Relaxed structures: Im-3m Mo(100) on Fm-3m LiH(100)

4 cells of Mo(100) on 5 of LiH(100), with [010] along [01-3]; the film is strained by +0.2% and +0.2% in the plane and +0.0% along its normal. The learned potential PET-MAD placed the film on the substrate, for up to three pairs of terminations. DFT then relaxed up to 6 Å on each side of the interface, with the rest of the substrate held and the rest of the film rigid, and the same atoms of each slab alone.

The interface (H45Li45Mo32), relaxed in r2SCAN+rVV10:
122
Lattice="2.822 5.6441 0 -5.6441 2.822 0 0 0 43.2" pbc="T T F"
H -1.411 1.412 7.311
H -4.233 4.234 7.311
H -1.411 4.234 7.311
H 1.411 4.234 7.311
H -1.411 7.056 7.311
Li -2.823 2.821 7.374
Li -0.001 2.821 7.374
Li -2.823 5.643 7.374
Li -0.001 5.643 7.374
Li 2.821 5.643 7.374
Li -1.413 1.412 9.294
H -5.643 2.823 9.298
H -2.821 2.823 9.298
H 0.001 2.823 9.298
Li -4.235 4.234 9.294
Li -1.413 4.234 9.294
Li 1.409 4.234 9.294
H -2.821 5.645 9.298
H 0.001 5.645 9.298
Li -1.413 7.056 9.294
Li 0 0 11.276
H -1.411 1.411 11.276
Li -2.822 2.822 11.276
Li 0 2.822 11.276
H -4.233 4.233 11.276
H -1.411 4.233 11.276
H 1.411 4.233 11.276
Li -2.822 5.644 11.276
Li 0 5.644 11.276
H -1.411 7.055 11.276
H 0 0 13.272
Li -1.411 1.411 13.272
H -2.822 2.822 13.272
H 0 2.822 13.272
Li -4.233 4.233 13.272
Li -1.411 4.233 13.272
Li 1.411 4.233 13.272
H -2.822 5.644 13.272
H 0 5.644 13.272
Li -1.411 7.055 13.272
Li 0 0 15.267
H -1.411 1.411 15.267
Li -2.822 2.822 15.267
Li 0 2.822 15.267
H -4.233 4.233 15.267
H -1.411 4.233 15.267
H 1.411 4.233 15.267
Li -2.822 5.644 15.267
Li 0 5.644 15.267
H -1.411 7.055 15.267
H 0 0 17.263
Li -1.411 1.411 17.263
H -2.822 2.822 17.263
H 0 2.822 17.263
Li -4.233 4.233 17.263
Li -1.411 4.233 17.263
Li 1.411 4.233 17.263
H -2.822 5.644 17.263
H 0 5.644 17.263
Li -1.411 7.055 17.263
H -1.404 1.401 19.229
Li -5.623 2.811 19.232
Li -2.828 2.802 19.23
Li 0 2.854 19.235
H -4.23 4.253 19.244
H -1.423 7.044 19.25
H -1.435 4.236 19.259
H 1.409 4.25 19.271
Li -0.037 5.628 19.26
Li -2.825 5.678 19.251
Li -1.4 1.373 21.096
Li -4.201 4.231 21.128
H -2.812 2.753 21.161
H -0.039 2.804 21.223
H -5.572 2.893 21.249
Li -1.573 4.201 21.262
Li 1.463 4.401 21.291
H -0.051 5.6 21.263
H -2.906 5.694 21.353
Li -1.364 7.046 21.352
Li 0.061 2.975 22.96
H -1.773 3.804 23.411
H 1.269 4.57 23.417
H -1.227 6.928 23.425
Li -3.042 6.107 23.55
Li -4.786 3.073 23.644
Li -0.517 5.156 23.576
Li -2.209 1.939 23.687
H -4.076 4.713 24.033
H -0.596 1.23 24.061
Mo -2.544 3.996 25.25
Mo 1.564 5.317 25.249
Mo 0.229 2.449 25.364
Mo -1.226 6.839 25.358
Mo -1.929 1.848 26.741
Mo -0.488 4.669 26.721
Mo -3.302 6.071 26.743
Mo -4.744 3.253 26.754
Mo 0.202 2.55 28.385
Mo -2.609 3.963 28.376
Mo 1.606 5.369 28.376
Mo -1.209 6.782 28.391
Mo -1.91 1.842 29.886
Mo -4.735 3.254 29.889
Mo -0.502 4.665 29.885
Mo -3.325 6.075 29.886
Mo 0.204 2.547 31.504
Mo -2.618 3.958 31.504
Mo 1.615 5.37 31.504
Mo -1.207 6.781 31.504
Mo -1.911 1.844 33.035
Mo -4.733 3.255 33.035
Mo -0.5 4.666 33.035
Mo -3.322 6.077 33.035
Mo 0.207 2.548 34.693
Mo -2.615 3.959 34.693
Mo 1.618 5.37 34.693
Mo -1.204 6.781 34.693
Mo -1.902 1.846 36.041
Mo -4.724 3.257 36.041
Mo -0.491 4.668 36.041
Mo -3.313 6.079 36.041

The strained slab of Im-3m Mo(100) alone (Mo32), relaxed in r2SCAN+rVV10:
32
Lattice="2.822 5.6441 0 -5.6441 2.822 0 0 0 24" pbc="T T F"
Mo 0.181 2.56 6.662
Mo -2.64 3.971 6.662
Mo 1.593 5.382 6.662
Mo -1.229 6.793 6.662
Mo -1.937 1.854 8.027
Mo -4.76 3.265 8.027
Mo -0.527 4.676 8.027
Mo -3.349 6.087 8.027
Mo 0.179 2.559 9.687
Mo -2.643 3.971 9.687
Mo 1.59 5.381 9.687
Mo -1.232 6.793 9.687
Mo -1.938 1.854 11.185
Mo -4.76 3.265 11.185
Mo -0.527 4.676 11.185
Mo -3.349 6.087 11.185
Mo 0.178 2.559 12.798
Mo -2.644 3.97 12.798
Mo 1.589 5.382 12.798
Mo -1.233 6.793 12.798
Mo -1.936 1.856 14.329
Mo -4.758 3.267 14.329
Mo -0.525 4.678 14.329
Mo -3.348 6.089 14.329
Mo 0.182 2.56 15.986
Mo -2.64 3.971 15.986
Mo 1.592 5.382 15.986
Mo -1.23 6.793 15.986
Mo -1.927 1.858 17.335
Mo -4.749 3.269 17.335
Mo -0.516 4.68 17.335
Mo -3.338 6.091 17.335
